Relaxed surfaces of NaYSiO4 (Pnma)

Miller indices refer to the conventional cell with roughly a = 11.2 Å, b = 6.4 Å, c = 5.1 Å. A slab's termination, or an adsorbate's site, needn't be the most stable one. Unless it was free, the lattice is the bulk crystal's, which may come from another functional.

A (010) slab with H added as an adsorbate (HNa8O32Si8Y8, net moment 1 μB), relaxed in r2SCAN with the first 41 atoms held:
57
Lattice="5.1244 0 0 0 11.1555 0 0 0 28.1268" pbc="T T F"
Na 0.163 10.922 6.298
O 1.509 9.121 6.722
O 0.861 3.326 6.858
O 1.885 0.373 7.757
O 0.665 5.924 7.846
O 3.927 9.773 7.815
Si 0.235 4.357 7.941
Si 2.317 9.957 7.86
Y 2.425 2.514 8.122
O 3.768 4.189 8.093
Y 0.162 7.984 8.077
O 1.624 9.296 9.242
O 1.023 3.764 9.337
Na 2.549 5.606 9.441
Na 0.02 11.13 9.566
O 4.085 7.514 9.935
O 3.62 1.853 9.954
O 1.266 6.844 11.138
Si 2.892 1.084 11.222
O 1.284 1.233 11.158
Y 5.102 3.142 11.197
O 4.222 5.169 11.207
Si 4.786 6.685 11.192
Y 2.564 8.708 11.221
O 3.455 10.715 11.238
O 3.576 1.896 12.495
O 4.089 7.485 12.473
Na 2.547 5.558 12.775
Na 5.109 0.02 12.852
O 1.014 3.682 13.132
O 1.527 9.248 13.154
O 1.66 0.408 14.419
Y 2.54 2.436 14.429
Si 0.329 4.494 14.405
O 0.893 6.018 14.389
Y 0.001 8.025 14.406
Si 2.223 10.048 14.434
O 3.846 4.345 14.469
O 3.829 9.889 14.489
O 1.057 3.724 15.672
O 1.523 9.22 15.692
Na 2.565 5.575 16.087
Na 5.123 11.095 16.171
O 3.63 1.848 16.346
O 4.118 7.459 16.352
O 1.245 1.357 17.525
Si 2.818 1.119 17.599
Y 5.123 3.161 17.552
Y 2.656 8.681 17.562
O 4.325 5.183 17.715
Si 4.795 6.744 17.722
O 3.283 10.747 17.716
O 1.274 6.946 17.753
O 3.477 2.034 18.871
O 3.986 7.539 18.882
H 2.798 2.594 19.313
Na 2.565 5.724 19.354

A (010) slab with H added as an adsorbate (HNa8O32Si8Y8, net moment 0.5 μB), relaxed in r2SCAN with the first 41 atoms held:
57
Lattice="5.1244 0 0 0 11.1555 0 0 0 28.1268" pbc="T T F"
Na 0.163 10.922 6.298
O 1.509 9.121 6.722
O 0.861 3.326 6.858
O 1.885 0.373 7.757
O 0.665 5.924 7.846
O 3.927 9.773 7.815
Si 0.235 4.357 7.941
Si 2.317 9.957 7.86
Y 2.425 2.514 8.122
O 3.768 4.189 8.093
Y 0.162 7.984 8.077
O 1.624 9.296 9.242
O 1.023 3.764 9.337
Na 2.549 5.606 9.441
Na 0.02 11.13 9.566
O 4.085 7.514 9.935
O 3.62 1.853 9.954
O 1.266 6.844 11.138
Si 2.892 1.084 11.222
O 1.284 1.233 11.158
Y 5.102 3.142 11.197
O 4.222 5.169 11.207
Si 4.786 6.685 11.192
Y 2.564 8.708 11.221
O 3.455 10.715 11.238
O 3.576 1.896 12.495
O 4.089 7.485 12.473
Na 2.547 5.558 12.775
Na 5.109 0.02 12.852
O 1.014 3.682 13.132
O 1.527 9.248 13.154
O 1.66 0.408 14.419
Y 2.54 2.436 14.429
Si 0.329 4.494 14.405
O 0.893 6.018 14.389
Y 0.001 8.025 14.406
Si 2.223 10.048 14.434
O 3.846 4.345 14.469
O 3.829 9.889 14.489
O 1.057 3.724 15.672
O 1.523 9.22 15.692
Na 2.569 5.505 16.193
Na 0.006 11.133 16.166
O 3.634 1.817 16.299
O 4.162 7.505 16.429
O 1.271 1.354 17.524
Y 2.665 8.733 17.5
Y 5.071 3.062 17.552
Si 2.859 1.171 17.659
O 4.456 5.168 17.689
Si 4.917 6.688 17.667
O 1.352 7.01 17.69
O 3.276 10.754 17.737
O 3.517 2.113 18.807
O 4.158 7.542 18.937
H 3.949 7.008 19.714
Na 2.931 3.24 20.582
